Relaxed point defects in HoBiBa2O6 (R-3)

Each is one defect in a periodic cell, named by the atoms that it adds and removes. Nearby atoms may have rearranged, and its site needn't be the most stable one. Unless it was free, the lattice is the bulk crystal's, which may come from another functional.

O in place of one Ba atom (Ba11Bi6Ho6O37, charge -2), loosely relaxed in r2SCAN:
60
Lattice="0 3.5065 9.8595 0 10.5194 0 -9.1101 5.2597 0" pbc="T T T"
Ho -9.1 15.764 0.089
O -1.578 9.343 1.072
O -0.23 1.897 1.16
O -4.47 4.125 1.189
Ba -6.146 7.01 1.244
O -3.437 6.997 1.217
O -7.591 9.496 1.162
Ba -9.044 12.268 1.218
Ba -3.013 12.3 1.205
O -7.369 15.034 1.207
O -1.412 4.585 1.319
O -4.492 9.748 1.318
O -6.252 12.301 1.26
Bi -3.036 8.662 2.398
Bi -9.093 8.783 2.475
Bi -6.037 14.033 2.474
O -3.03 10.584 3.385
O -1.635 7.555 3.47
O -5.74 5.24 3.642
O -7.545 7.921 3.578
O -4.571 13.033 3.622
Ba -3.025 5.222 3.698
O -8.85 10.521 3.671
Ba -6.077 10.545 3.698
O -7.479 13.218 3.743
O -1.538 2.949 3.751
O -4.5 8.093 3.789
O -1.942 10.348 4.405
Ho -6.121 6.984 4.898
Ho -0.007 7.132 4.88
Ho -2.901 12.252 4.955
O -1.489 5.955 6.096
O -4.508 11.186 6.107
Ba -6.077 14.047 6.108
O -4.463 6.275 6.241
Ba -3.079 8.703 6.202
Ba -9.063 8.836 6.165
O -6.292 8.812 6.17
O -7.508 11.562 6.233
O -3.303 14.072 6.191
O -0.267 8.776 6.319
O -7.476 16.509 6.267
O -1.407 11.867 6.556
Bi -3.008 5.253 7.382
Bi -6.065 10.522 7.376
Bi -9.104 15.828 7.396
O -1.568 4.224 8.537
O -4.647 9.462 8.521
Ba -6.071 7.008 8.632
O -2.744 6.97 8.582
O -5.836 12.236 8.576
Ba -9.072 12.29 8.616
Ba -3.047 12.291 8.635
O -7.672 14.751 8.557
O -7.608 9.837 8.652
O -1.533 9.887 8.696
O -4.526 15.103 8.683
O -8.763 17.455 8.731
Ho -3.022 8.761 9.849
Ho -6.061 14.03 9.852

O in place of one Ba atom (Ba11Bi6Ho6O37, charge -4), loosely relaxed in r2SCAN:
60
Lattice="0 3.5065 9.8595 0 10.5194 0 -9.1101 5.2597 0" pbc="T T T"
Ho -3.017 5.271 0.022
Ho -9.059 15.763 0.064
O -1.376 9.2 0.862
O -4.484 9.757 1.106
Ba -3.033 12.244 1.138
O -7.29 15.039 1.127
O -0.282 1.878 1.188
O -4.421 4.029 1.197
O -7.566 9.428 1.171
O -1.369 4.583 1.307
O -3.47 6.903 1.283
Ba -6.075 7.068 1.287
Ba -9.047 12.261 1.265
O -6.238 12.274 1.329
Bi -2.924 8.702 2.462
Bi -9.095 8.761 2.495
Bi -6.04 14.047 2.477
O -3.241 10.921 3.379
O -5.759 5.312 3.545
O -1.504 7.265 3.497
O -7.619 7.815 3.604
Ba -3.059 5.245 3.682
O -8.701 10.437 3.715
Ba -6.002 10.506 3.685
O -7.545 13.301 3.71
O -1.549 3.007 3.8
O -4.676 13.167 3.797
O -4.653 8.16 3.914
O -2.119 10.376 4.249
Ho -6.129 6.978 4.902
Ho -9.087 12.338 4.896
Ho -2.921 12.303 4.991
O -4.485 11.121 6.116
Ba -6.071 14.023 6.111
O -1.419 5.892 6.162
O -4.42 6.268 6.193
Ba -3.094 8.716 6.158
Ba -9.064 8.813 6.181
O -7.437 11.542 6.187
O -7.453 16.367 6.244
O -6.351 8.742 6.295
O -0.321 8.755 6.329
O -3.318 14.063 6.271
O -1.416 11.823 6.524
Bi -3.008 5.265 7.39
Bi -6.057 10.526 7.385
Bi -9.108 15.824 7.395
O -2.752 7.008 8.544
O -5.844 12.307 8.481
O -8.657 17.574 8.53
O -1.612 4.254 8.602
Ba -6.045 7.022 8.621
O -4.652 9.479 8.554
Ba -9.085 12.301 8.637
O -7.756 14.757 8.613
O -4.6 15.198 8.646
O -1.541 9.934 8.723
O -7.612 9.96 8.669
Ba -3.05 12.292 8.705
Ho -6.069 14.039 9.849

O in place of one Ba atom (Ba11Bi6Ho6O37, charge -1, atomic moments summing to 0.8 μB), loosely relaxed in r2SCAN:
60
Lattice="0 3.5065 9.8595 0 10.5194 0 -9.1101 5.2597 0" pbc="T T T"
Ho -6.06 10.519 0.004
Ho -0.013 10.504 0.085
O -1.614 9.327 1.047
O -4.545 4.136 1.135
O -7.625 9.481 1.131
O -0.274 1.884 1.179
Ba -6.222 6.957 1.24
O -3.506 6.982 1.222
Ba -9.042 12.268 1.227
Ba -3.042 12.342 1.177
O -7.437 14.978 1.221
O -6.288 12.288 1.276
O -1.47 4.553 1.364
O -4.47 9.848 1.431
Bi -3.057 8.613 2.366
Bi -9.109 8.779 2.48
Bi -6.054 14.026 2.473
O -1.643 7.611 3.507
O -2.675 10.56 3.483
O -5.73 5.239 3.632
O -7.535 7.933 3.558
O -8.843 10.539 3.636
O -4.528 13.006 3.556
Ba -3.015 5.229 3.704
Ba -6.124 10.546 3.703
O -1.506 2.971 3.828
O -4.478 8.177 3.84
O -7.439 13.209 3.8
O -1.511 10.552 4.159
Ho -6.13 6.987 4.903
Ho -0.002 7.104 4.895
Ho -2.954 12.359 4.982
O -4.536 11.161 6.022
O -1.524 5.937 6.07
Ba -6.129 14.061 6.145
Ba -3.052 8.71 6.213
Ba -9.07 8.791 6.191
O -6.33 8.802 6.186
O -3.357 14.073 6.207
O -7.537 16.523 6.227
O -4.484 6.293 6.27
O -0.285 8.744 6.346
O -7.538 11.548 6.276
O -1.536 11.66 6.513
Bi -3.023 5.266 7.385
Bi -6.061 10.515 7.369
Bi 0.001 10.541 7.407
O -1.566 4.232 8.505
O -4.588 9.476 8.454
O -7.627 14.773 8.532
Ba -6.099 7.013 8.626
O -2.737 6.979 8.575
O -5.791 12.227 8.579
Ba -9.073 12.279 8.629
Ba -3.03 12.279 8.624
O -8.827 17.498 8.641
O -7.57 9.825 8.694
O -4.506 15.106 8.716
O -1.477 9.86 8.766
Ho -3.028 8.749 9.846

O in place of one Ba atom (Ba11Bi6Ho6O37, charge -3, atomic moments summing to 1 μB), loosely relaxed in r2SCAN:
60
Lattice="0 3.5065 9.8595 0 10.5194 0 -9.1101 5.2597 0" pbc="T T T"
Ho -3.017 5.265 0.011
Ho -9.068 15.772 0.079
O -1.466 9.292 0.981
Ba -3.01 12.279 1.145
O -7.321 15.013 1.147
O -0.245 1.88 1.186
O -4.439 4.057 1.186
O -7.575 9.45 1.161
O -4.494 9.688 1.16
O -1.388 4.568 1.304
O -3.434 6.922 1.29
Ba -6.091 7.047 1.261
Ba -9.049 12.268 1.253
O -6.221 12.266 1.331
Bi -2.98 8.69 2.45
Bi -9.091 8.772 2.484
Bi -6.033 14.046 2.48
O -3.26 10.847 3.344
O -5.757 5.317 3.55
O -1.566 7.403 3.515
O -7.574 7.9 3.611
Ba -3.038 5.23 3.689
O -8.787 10.497 3.666
Ba -6.045 10.531 3.696
O -7.516 13.272 3.726
O -1.532 2.974 3.784
O -4.637 13.171 3.77
O -4.583 8.155 3.882
O -2.129 10.318 4.219
Ho -6.122 6.98 4.904
Ho -9.092 12.357 4.896
Ho -2.914 12.269 4.962
O -1.436 5.901 6.135
O -4.493 11.137 6.108
Ba -6.054 14.027 6.108
O -4.428 6.256 6.197
Ba -3.079 8.713 6.187
Ba -9.071 8.805 6.179
O -7.463 11.532 6.194
O -6.324 8.753 6.269
O -0.294 8.753 6.335
O -3.289 14.044 6.261
O -7.455 16.421 6.257
O -1.413 11.794 6.503
Bi -3.002 5.257 7.385
Bi -6.056 10.523 7.383
Bi -9.104 15.818 7.399
O -2.748 6.998 8.547
O -5.842 12.298 8.491
O -1.592 4.249 8.589
Ba -6.058 7.018 8.625
O -4.646 9.489 8.556
Ba -9.077 12.295 8.634
O -7.717 14.77 8.607
O -8.729 17.532 8.61
O -7.607 9.919 8.669
O -1.53 9.919 8.725
Ba -3.039 12.285 8.666
O -4.568 15.167 8.665
Ho -6.061 14.034 9.854

O in place of one Ba atom (Ba11Bi6Ho6O37, charge +1, atomic moments summing to 0.9 μB), loosely relaxed in r2SCAN:
60
Lattice="0 3.5065 9.8595 0 10.5194 0 -9.1101 5.2597 0" pbc="T T T"
Ho -0.045 10.516 0.049
Ho -6.049 10.523 0.054
O -7.421 14.891 1.02
O -1.536 9.297 1.132
O -0.168 1.844 1.198
O -4.479 4.164 1.234
O -1.342 4.546 1.174
Ba -6.207 6.934 1.215
Ba -3.023 12.377 1.167
O -3.387 7.002 1.275
O -7.494 9.437 1.293
Ba -9.027 12.263 1.339
O -6.19 12.277 1.326
O -4.337 9.95 1.439
Bi -3.031 8.652 2.409
Bi -6.113 14.058 2.435
Bi -0.012 3.504 2.472
O -1.677 2.922 3.641
O -5.833 5.289 3.55
O -8.996 10.552 3.616
Ba -3.05 5.3 3.668
O -1.725 7.704 3.697
Ba -6.199 10.529 3.699
O -4.719 13.063 3.699
O -7.577 13.244 3.679
O -7.692 7.963 3.763
O -4.554 8.247 3.781
O -2.367 10.539 3.777
O -1.144 10.483 4.4
Ho -6.154 6.981 4.904
Ho -0.004 7.093 4.922
Ho -3.162 12.459 4.922
O -1.25 11.21 5.575
O -4.42 6.138 6.082
Ba -9.05 8.89 6.129
O -7.451 11.453 6.127
O -1.46 5.972 6.203
Ba -3.115 8.656 6.218
O -4.424 11.18 6.167
Ba -6.134 14.041 6.157
O -6.162 8.744 6.259
O -3.053 13.964 6.343
O -0.048 8.687 6.425
O -7.422 16.453 6.363
Bi -3.036 5.275 7.404
Bi -6.065 10.511 7.391
Bi -9.019 15.72 7.471
O -0.139 12.368 8.277
O -1.701 9.945 8.425
O -2.956 7.042 8.533
Ba -6.042 7.016 8.629
O -4.702 9.557 8.645
O -7.674 9.813 8.584
O -5.92 12.268 8.563
O -4.617 15.064 8.583
O -1.674 4.386 8.71
Ba -9.089 12.216 8.672
Ba -3.074 12.33 8.689
O -7.759 14.878 8.845
Ho -3.039 8.784 9.847

O in place of one Ho atom (Ba12Bi6Ho5O37, charge +1, atomic moments summing to 1.7 μB), loosely relaxed in r2SCAN:
60
Lattice="0 3.5065 9.8595 0 10.5194 0 -9.1101 5.2597 0" pbc="T T T"
O -8.738 5.534 0.51
O -4.698 4.241 1.133
Ba -6.031 7.025 1.144
O -7.604 9.306 1.123
Ba -2.901 12.113 1.128
O -0.086 1.375 1.173
O -1.418 4.297 1.222
Ba -0.095 7.185 1.195
O -6.465 12.423 1.179
O -3.257 6.994 1.291
O -1.617 9.479 1.265
O -7.841 15.347 1.27
O -4.546 9.797 1.367
Bi -3.084 8.729 2.493
Bi -9.063 8.858 2.528
Bi -5.994 13.945 2.521
O -1.496 2.671 3.558
O -5.873 5.19 3.618
O -7.692 7.706 3.559
O -8.853 10.555 3.616
O -4.622 12.9 3.59
O -7.697 13.446 3.593
Ba -3.022 5.291 3.732
O -1.658 7.7 3.652
O -4.616 8.027 3.703
O -2.829 10.428 3.722
Ba -6.019 10.476 3.766
Ba -0.064 10.524 3.764
Ho -6.111 7.007 4.929
Ho -0.001 7.026 4.936
Ho -2.981 12.271 4.94
O -1.476 5.94 6.118
O -6.263 8.836 6.127
O -0.274 8.83 6.147
O -4.476 11.201 6.106
O -3.273 14.093 6.108
O -4.461 6.27 6.168
Ba -3.062 8.744 6.173
O -7.411 11.628 6.154
Ba -6.058 14.041 6.234
O -7.561 16.47 6.188
O -1.389 11.594 6.271
Ba -9.086 8.788 6.53
Bi -3.062 5.269 7.372
Bi -0.015 10.471 7.404
Bi -6.009 10.574 7.365
O -4.608 9.501 8.535
O -7.729 14.65 8.529
O -1.699 4.282 8.556
Ba -0.008 6.881 8.621
O -2.845 6.997 8.553
Ba -6.124 7.101 8.625
O -7.519 9.906 8.56
O -5.733 12.302 8.567
O -4.647 15.143 8.632
O -1.567 9.832 8.662
Ba -2.935 12.346 8.675
O -8.849 17.39 8.669
Ho -3.038 8.744 9.84
Ho -6.093 14.044 9.852

O in place of one Ho atom (Ba12Bi6Ho5O37, charge -1), loosely relaxed in r2SCAN:
60
Lattice="0 3.5065 9.8595 0 10.5194 0 -9.1101 5.2597 0" pbc="T T T"
O -1.362 4.234 1.121
O -7.346 4.851 1.08
O -8.843 6.881 1.099
Ba -5.994 7.114 1.096
Ba -0.118 7.212 1.149
Ba -2.827 12.076 1.103
O -4.584 4.155 1.197
O -7.533 9.392 1.237
O -1.687 9.434 1.209
O -6.484 12.445 1.152
O -8.741 15.916 1.164
O -3.225 6.945 1.329
O -4.545 9.815 1.326
Bi -3.1 8.744 2.489
Bi -9.075 8.782 2.505
Bi -6.075 14.012 2.491
O -1.593 2.669 3.501
O -7.797 13.467 3.538
O -4.692 8.063 3.643
O -8.957 10.531 3.578
O -5.832 5.175 3.699
Ba -3.03 5.271 3.712
O -7.764 7.74 3.721
O -1.722 7.704 3.712
O -2.869 10.435 3.739
Ba -6.068 10.478 3.719
O -4.771 12.906 3.663
Ba -0.092 10.536 3.847
Ho -6.102 7.001 4.937
Ho -0.014 7.011 4.913
Ho -3.04 12.275 4.916
O -1.429 5.902 6.148
O -4.386 6.299 6.097
O -6.233 8.823 6.141
O -0.278 8.828 6.128
O -4.46 11.186 6.143
O -7.372 11.629 6.073
O -3.282 14.096 6.103
Ba -3.068 8.766 6.185
O -1.391 11.568 6.195
Ba -6.068 14.043 6.212
O -7.533 16.415 6.172
Ba -9.097 8.75 6.564
Bi -3.068 5.279 7.363
Bi -0.013 10.471 7.413
Bi -6.022 10.569 7.36
O -2.841 7.024 8.502
O -7.569 9.901 8.489
O -7.774 14.566 8.524
O -1.744 4.289 8.578
Ba -0.002 6.845 8.62
Ba -6.193 7.158 8.643
O -4.641 9.517 8.59
O -1.613 9.816 8.622
O -5.746 12.294 8.575
O -4.712 15.192 8.565
O -8.902 17.375 8.619
Ba -2.878 12.327 8.672
Ho -3.046 8.717 9.844
Ho -6.103 14.082 9.837

O in place of one Ho atom (Ba12Bi6Ho5O37, charge -3), loosely relaxed in r2SCAN:
60
Lattice="0 3.5065 9.8595 0 10.5194 0 -9.1101 5.2597 0" pbc="T T T"
Ho -3.06 5.258 0.037
O -7.071 14.755 0.881
Ba -6.368 6.949 1.086
Ba -2.867 12.038 1.089
Ba -9.075 12.632 1.108
O -0.342 2.049 1.202
O -7.525 9.446 1.242
O -1.703 9.383 1.162
O -1.322 4.864 1.318
O -3.501 6.967 1.329
O -4.541 9.764 1.285
O -8.142 15.628 1.347
O -4.231 3.938 1.404
O -6.255 12.19 1.375
Bi -3.13 8.723 2.448
Bi -0.052 3.616 2.465
Bi -5.95 13.935 2.501
O -5.831 5.248 3.544
O -7.759 7.742 3.618
O -1.688 7.712 3.644
O -2.868 10.499 3.629
Ba -0.103 10.586 3.64
O -7.749 13.498 3.557
O -1.654 2.919 3.684
Ba -3.013 5.3 3.66
O -8.824 10.488 3.735
Ba -6.091 10.458 3.668
O -4.616 8.141 3.787
O -4.862 12.917 3.918
Ho -6.143 7 4.853
Ho -9.097 12.301 4.885
Ho -3.026 12.276 4.919
O -1.474 5.967 6.13
O -4.444 6.296 6.132
O -0.294 8.83 6.121
O -7.366 11.639 6.082
O -7.522 16.376 6.116
Ba -3.056 8.741 6.169
O -6.324 8.776 6.159
O -4.419 11.094 6.183
O -1.381 11.59 6.161
Ba -6.077 14.031 6.201
O -3.322 14.064 6.176
Ba -0.027 3.529 6.439
Bi -3.071 5.281 7.36
Bi -6.047 10.536 7.356
Bi -0.032 10.487 7.365
Ba -6.136 7.045 8.437
O -1.73 4.276 8.531
O -7.631 9.941 8.492
O -5.758 12.282 8.522
O -7.778 14.645 8.547
O -8.877 17.415 8.516
O -2.823 7.016 8.557
O -4.729 9.407 8.589
O -1.677 9.871 8.558
O -4.701 15.178 8.574
Ba -0.048 6.865 8.712
Ba -2.924 12.33 8.651
Ho -6.111 14.017 9.844

O in place of one Ho atom (Ba12Bi6Ho5O37, charge -5), loosely relaxed in r2SCAN:
60
Lattice="0 3.5065 9.8595 0 10.5194 0 -9.1101 5.2597 0" pbc="T T T"
Ho -3.042 5.239 0.01
O -0.408 10.305 0.372
O -4.418 3.942 1.113
Ba -6.287 6.962 1.147
O -7.61 9.443 1.119
O -1.395 9.461 1.06
Ba -2.917 12.093 1.108
Ba -9.089 12.433 1.132
O -3.665 6.921 1.159
O -4.576 9.999 1.327
O -6.453 12.268 1.257
O -0.357 2.003 1.367
O -7.344 14.997 1.353
O -1.437 4.775 1.452
Bi -3.112 8.697 2.481
Bi -9.108 8.884 2.543
Bi -5.979 13.978 2.47
Ba -9.078 15.776 3.277
O -1.474 7.461 3.507
O -7.6 7.691 3.48
Ba -5.99 10.519 3.634
O -4.572 12.896 3.551
O -5.669 5.218 3.687
Ba -3.01 5.284 3.697
O -8.597 10.491 3.736
O -2.589 10.591 3.727
O -7.514 13.364 3.836
O -4.612 8.193 3.946
O -1.457 3.028 3.98
Ho -6.149 7.011 4.918
Ho -9.094 12.257 4.935
Ho -2.973 12.297 4.944
O -7.668 16.325 5.94
O -4.592 11.145 6.005
O -1.518 5.879 6.056
Ba -3.093 8.784 6.146
O -0.461 8.809 6.087
Ba -6.119 14.02 6.143
O -3.484 14.105 6.14
O -6.478 8.804 6.189
O -4.517 6.41 6.26
O -1.545 11.631 6.433
O -7.516 11.656 6.369
Ba -0.053 3.489 6.555
Bi -0.027 10.419 7.328
Bi -3.136 5.305 7.356
Bi -6.051 10.529 7.382
O -4.597 9.369 8.388
O -7.74 14.477 8.365
O -1.801 4.264 8.501
O -2.697 7.028 8.526
O -8.751 17.292 8.515
O -5.627 12.217 8.601
O -4.746 15.268 8.631
Ba -6.199 7.14 8.743
O -7.517 9.87 8.672
O -1.546 9.859 8.713
Ba -2.895 12.309 8.737
Ba -0.03 6.786 8.752
Ho -6.112 14.031 9.811

O in place of one Ho atom (Ba12Bi6Ho5O37, charge +2, atomic moments summing to 0.8 μB), loosely relaxed in r2SCAN:
60
Lattice="0 3.5065 9.8595 0 10.5194 0 -9.1101 5.2597 0" pbc="T T T"
O -8.624 5.582 0.402
O -9.094 6.633 1.098
O -7.605 9.325 1.141
Ba -2.88 12.099 1.12
O -7.761 15.347 1.144
O -4.663 4.229 1.186
O -1.412 4.326 1.227
Ba -5.971 7.072 1.227
Ba -0.078 7.164 1.185
O -6.43 12.412 1.187
O -3.216 7.016 1.277
O -1.558 9.506 1.296
O -4.53 9.786 1.361
Bi -3.059 8.74 2.49
Bi -9.064 8.868 2.537
Bi -5.983 13.929 2.542
O -1.494 2.635 3.521
O -5.919 5.193 3.619
O -7.683 7.712 3.552
O -4.641 12.89 3.636
O -7.685 13.403 3.606
Ba -3.042 5.282 3.747
O -1.656 7.691 3.665
O -4.612 8.014 3.686
O -2.817 10.423 3.725
O -8.852 10.527 3.671
Ba -6.009 10.466 3.734
Ba -0.033 10.525 3.741
Ho -6.112 7.011 4.938
Ho -0.017 7.023 4.937
Ho -2.978 12.266 4.936
O -1.511 5.988 6.122
O -0.236 8.83 6.149
O -4.467 11.175 6.106
O -3.239 14.092 6.101
O -4.482 6.244 6.164
Ba -3.038 8.715 6.165
O -6.272 8.836 6.176
Ba -6.052 14.058 6.232
O -7.555 16.489 6.212
O -7.489 11.552 6.299
O -1.388 11.579 6.254
Ba -0.019 3.53 6.448
Bi -3.072 5.267 7.367
Bi -0.021 10.482 7.398
Bi -5.965 10.556 7.375
O -7.75 10.053 8.449
O -7.723 14.695 8.548
O -1.712 4.298 8.559
Ba -6.084 6.992 8.619
O -2.912 6.995 8.563
Ba -0.105 7.029 8.611
O -4.746 9.451 8.638
O -1.59 9.813 8.635
O -5.742 12.257 8.581
O -4.663 15.097 8.602
O -8.874 17.42 8.644
Ba -2.909 12.375 8.697
Ho -3.056 8.743 9.856
Ho -6.093 14.029 9.858

O in place of one Ho atom (Ba12Bi6Ho5O37, charge -2, atomic moments summing to 0.9 μB), loosely relaxed in r2SCAN:
60
Lattice="0 3.5065 9.8595 0 10.5194 0 -9.1101 5.2597 0" pbc="T T T"
O -7.187 14.937 0.865
Ba -6.202 7.053 1.102
Ba -0.051 7.165 1.136
Ba -2.823 12.115 1.121
O -8.372 15.506 1.117
O -1.603 9.388 1.242
O -0.215 1.955 1.263
O -4.408 4.009 1.284
O -1.367 4.691 1.273
O -3.414 7.01 1.282
O -7.491 9.445 1.278
O -4.485 9.845 1.302
O -6.387 12.304 1.273
Bi -0.025 3.581 2.484
Bi -3.101 8.742 2.466
Bi -5.998 13.945 2.505
O -5.908 5.277 3.487
O -7.781 13.516 3.536
O -1.668 2.895 3.647
Ba -3.037 5.277 3.681
O -1.726 7.67 3.675
O -7.779 7.767 3.706
O -4.669 8.128 3.696
O -8.867 10.533 3.662
Ba -6.098 10.464 3.695
O -2.85 10.471 3.695
Ba -0.101 10.597 3.687
O -4.82 12.918 3.83
Ho -6.129 7.011 4.881
Ho -0.007 7.035 4.909
Ho -3.024 12.279 4.942
O -1.449 5.929 6.133
O -4.421 6.285 6.106
O -0.295 8.836 6.115
O -7.374 11.644 6.1
O -7.496 16.358 6.13
O -6.282 8.794 6.16
Ba -3.055 8.75 6.169
O -4.433 11.123 6.186
O -1.355 11.595 6.164
Ba -6.063 14.023 6.21
O -3.309 14.066 6.173
Ba -9.101 8.773 6.477
Bi -3.064 5.279 7.358
Bi -6.038 10.547 7.375
Bi -0.009 10.474 7.38
O -1.723 4.283 8.544
Ba -6.116 7.029 8.471
O -2.837 7.015 8.539
O -7.604 9.952 8.535
O -7.772 14.589 8.539
O -4.723 9.416 8.591
O -1.656 9.863 8.571
O -5.731 12.273 8.574
O -4.699 15.188 8.57
O -8.856 17.379 8.561
Ba -0.039 6.85 8.713
Ba -2.878 12.351 8.693
Ho -6.089 14.038 9.846
Ho -3.068 8.763 9.856

O in place of one Ho atom (Ba12Bi6Ho5O37, charge -4, atomic moments summing to 1 μB), loosely relaxed in r2SCAN:
60
Lattice="0 3.5065 9.8595 0 10.5194 0 -9.1101 5.2597 0" pbc="T T T"
O -1.251 10.183 0.857
Ba -6.287 6.948 1.122
O -4.29 9.929 1.084
Ba -8.9 12.142 1.086
Ba -2.909 12.244 1.143
O -0.165 1.988 1.23
O -4.416 4.054 1.206
O -7.335 14.99 1.22
O -1.364 4.655 1.285
O -3.577 6.889 1.339
O -7.439 9.494 1.268
O -6.226 12.246 1.283
O -1.253 8.847 1.365
Bi -6.022 14.013 2.443
Bi -3.171 8.688 2.542
Bi -9.087 8.832 2.485
Ba -0.007 10.51 3.187
O -5.808 5.246 3.629
O -7.773 7.672 3.647
O -8.786 10.543 3.626
O -2.687 10.599 3.603
O -1.583 2.953 3.716
Ba -3.052 5.24 3.67
Ba -6.072 10.596 3.671
O -4.686 13.012 3.702
O -7.629 13.365 3.68
O -4.834 8.301 3.816
O -1.819 7.579 3.884
Ho -6.155 7.015 4.928
Ho -0.024 7.03 4.916
Ho -2.973 12.28 4.928
O -4.345 6.364 6.028
O -4.524 11.092 6.002
Ba -3.04 8.79 6.15
Ba -6.068 14.023 6.138
O -1.375 5.853 6.168
O -6.416 8.761 6.247
O -0.299 8.771 6.209
O -7.409 11.619 6.157
O -3.332 14.079 6.166
O -7.487 16.334 6.176
O -1.414 11.59 6.26
Ba -0.019 3.511 6.496
Bi -3.088 5.323 7.328
Bi -6.028 10.542 7.355
Bi 0 10.47 7.371
O -1.755 4.381 8.539
O -2.808 7.073 8.485
O -4.666 9.433 8.512
O -5.649 12.281 8.494
O -4.781 15.298 8.477
O -8.865 17.394 8.545
O -7.556 9.953 8.598
O -7.771 14.598 8.582
Ba -0.06 6.818 8.678
Ba -6.232 7.16 8.698
O -1.582 9.869 8.651
Ba -2.676 12.42 8.818
Ho -5.991 14.012 9.781
Ho -3.052 8.791 9.855

O in place of one Bi atom (Ba12Bi5Ho6O37, charge +1, atomic moments summing to 1.9 μB), loosely relaxed in r2SCAN:
60
Lattice="0 3.5065 9.8595 0 10.5194 0 -9.1101 5.2597 0" pbc="T T T"
Ho -3.094 5.214 0.037
Ho -6.058 10.51 0.008
Ho -0.035 0.069 0.057
O -0.228 1.811 1.213
O -4.483 4.144 1.204
Ba -6.075 6.993 1.221
O -3.237 7.056 1.238
O -7.545 9.433 1.208
O -1.469 9.429 1.206
Ba -3.033 12.261 1.24
O -7.47 14.953 1.152
O -1.38 4.576 1.278
O -4.406 9.823 1.296
Ba -9.088 12.272 1.263
O -6.3 12.283 1.266
Bi -6.08 14.009 2.432
Bi -9.094 8.754 2.456
Bi -3 8.764 2.471
O -5.837 5.214 3.597
O -7.691 7.692 3.613
O -4.634 12.969 3.592
O -1.516 2.801 3.744
Ba -3.021 5.259 3.719
O -1.595 7.736 3.657
O -4.569 8.074 3.686
O -8.834 10.46 3.655
Ba -6.044 10.495 3.697
O -2.774 10.461 3.725
O -7.616 13.348 3.693
Ba -9.087 15.757 3.962
Ho -6.025 7.004 4.9
Ho -9.065 12.208 4.909
Ho -3.103 12.307 4.927
O -1.446 5.894 6.114
O -6.287 8.793 6.14
O -4.394 6.327 6.214
Ba -9.08 8.741 6.154
O -0.169 8.736 6.194
Ba -2.993 8.789 6.165
O -4.517 11.195 6.158
O -7.463 11.516 6.224
Ba -6.16 14.053 6.192
O -3.295 14.086 6.178
O -7.467 16.458 6.161
O -1.481 11.569 6.434
Bi -3.001 5.282 7.387
Bi -6.064 10.472 7.389
O -0.586 10.933 7.737
O -1.612 4.2 8.545
Ba -6.199 6.887 8.52
O -2.686 7.037 8.548
O -4.618 9.453 8.532
O -1.483 10.182 8.542
O -0.127 12.033 8.476
O -7.583 14.74 8.476
O -7.635 9.688 8.572
Ba -9.022 12.358 8.552
O -5.888 12.159 8.653
Ba -3.151 12.391 8.66
O -4.533 15.116 8.668

O in place of one Bi atom (Ba12Bi5Ho6O37, charge +3), loosely relaxed in r2SCAN:
60
Lattice="0 3.5065 9.8595 0 10.5194 0 -9.1101 5.2597 0" pbc="T T T"
Ho -3.121 5.197 0.012
Ho -9.084 5.316 0.011
Ho -6.011 10.521 0.047
Ba -9.069 12.277 1.01
O -1.385 4.541 1.243
Ba -6.054 7.005 1.22
O -3.124 7.066 1.164
O -1.414 9.417 1.235
O -7.539 9.453 1.241
Ba -3.027 12.283 1.223
O -0.246 1.795 1.27
O -4.499 4.252 1.31
O -4.367 9.795 1.27
O -6.25 12.326 1.3
O -7.468 15.061 1.299
Bi -2.986 8.735 2.446
Bi -0.005 3.517 2.475
Bi -6.097 14.032 2.503
O -7.696 7.731 3.608
O -4.603 8.025 3.612
O -2.864 10.469 3.64
O -4.637 13.02 3.639
O -1.521 2.772 3.747
O -5.918 5.203 3.734
Ba -3.057 5.231 3.728
O -1.659 7.754 3.724
O -8.887 10.468 3.697
Ba -6.076 10.536 3.697
Ba 0.001 10.524 3.711
O -7.645 13.378 3.776
Ho -0.008 6.93 4.883
Ho -6.079 7.048 4.901
Ho -3.117 12.265 4.896
Ba -3.181 8.699 6.102
O -6.26 8.887 6.122
O -4.537 11.219 6.148
O -1.484 5.982 6.181
O -4.442 6.223 6.171
O -3.148 14 6.225
Ba -9.104 8.599 6.254
O -0.404 9.028 6.309
O -1.44 11.18 6.267
O -7.51 11.68 6.296
Ba -6.19 14.152 6.266
O -7.468 16.682 6.317
O -0.677 10.165 7.138
Bi -3.024 5.244 7.396
Bi -6.087 10.556 7.39
O -1.577 9.765 8.197
O -1.636 4.231 8.6
Ba -6.173 6.951 8.61
O -2.861 6.959 8.608
Ba -0.001 7.053 8.612
O -4.667 9.521 8.569
O -7.633 9.86 8.612
O -5.83 12.235 8.64
Ba -2.991 12.273 8.608
O -4.597 15.075 8.601
O -8.924 17.534 8.621
O -7.658 14.681 8.669
